Relaxed structures from a DFT study of the gas-phase oxidative addition MoBr4 + Si2H6 → Mo(SiH3)2Br4

They can include metastable forms and fragments. Learned potentials proposed many of the starting structures.

A free molecule (4 Br, 6 H, 1 Mo and 2 Si atoms, singlet), relaxed in ωB97X-D3(BJ):
13
pbc="F F F"
Mo -1.32 0.174 -0.519
Br -0.316 2.265 -1.137
Br -2.653 1.323 1.151
Br -1.388 -0.78 -2.75
Br -1.509 -2.022 0.424
Si 1.111 -0.327 -1.113
H 1.347 -1.779 -0.934
H 2.038 0.446 -0.253
H 1.399 0.062 -2.509
Si 0.11 0.164 1.594
H -0.712 -0.151 2.781
H 1.164 -0.876 1.516
H 0.729 1.501 1.748
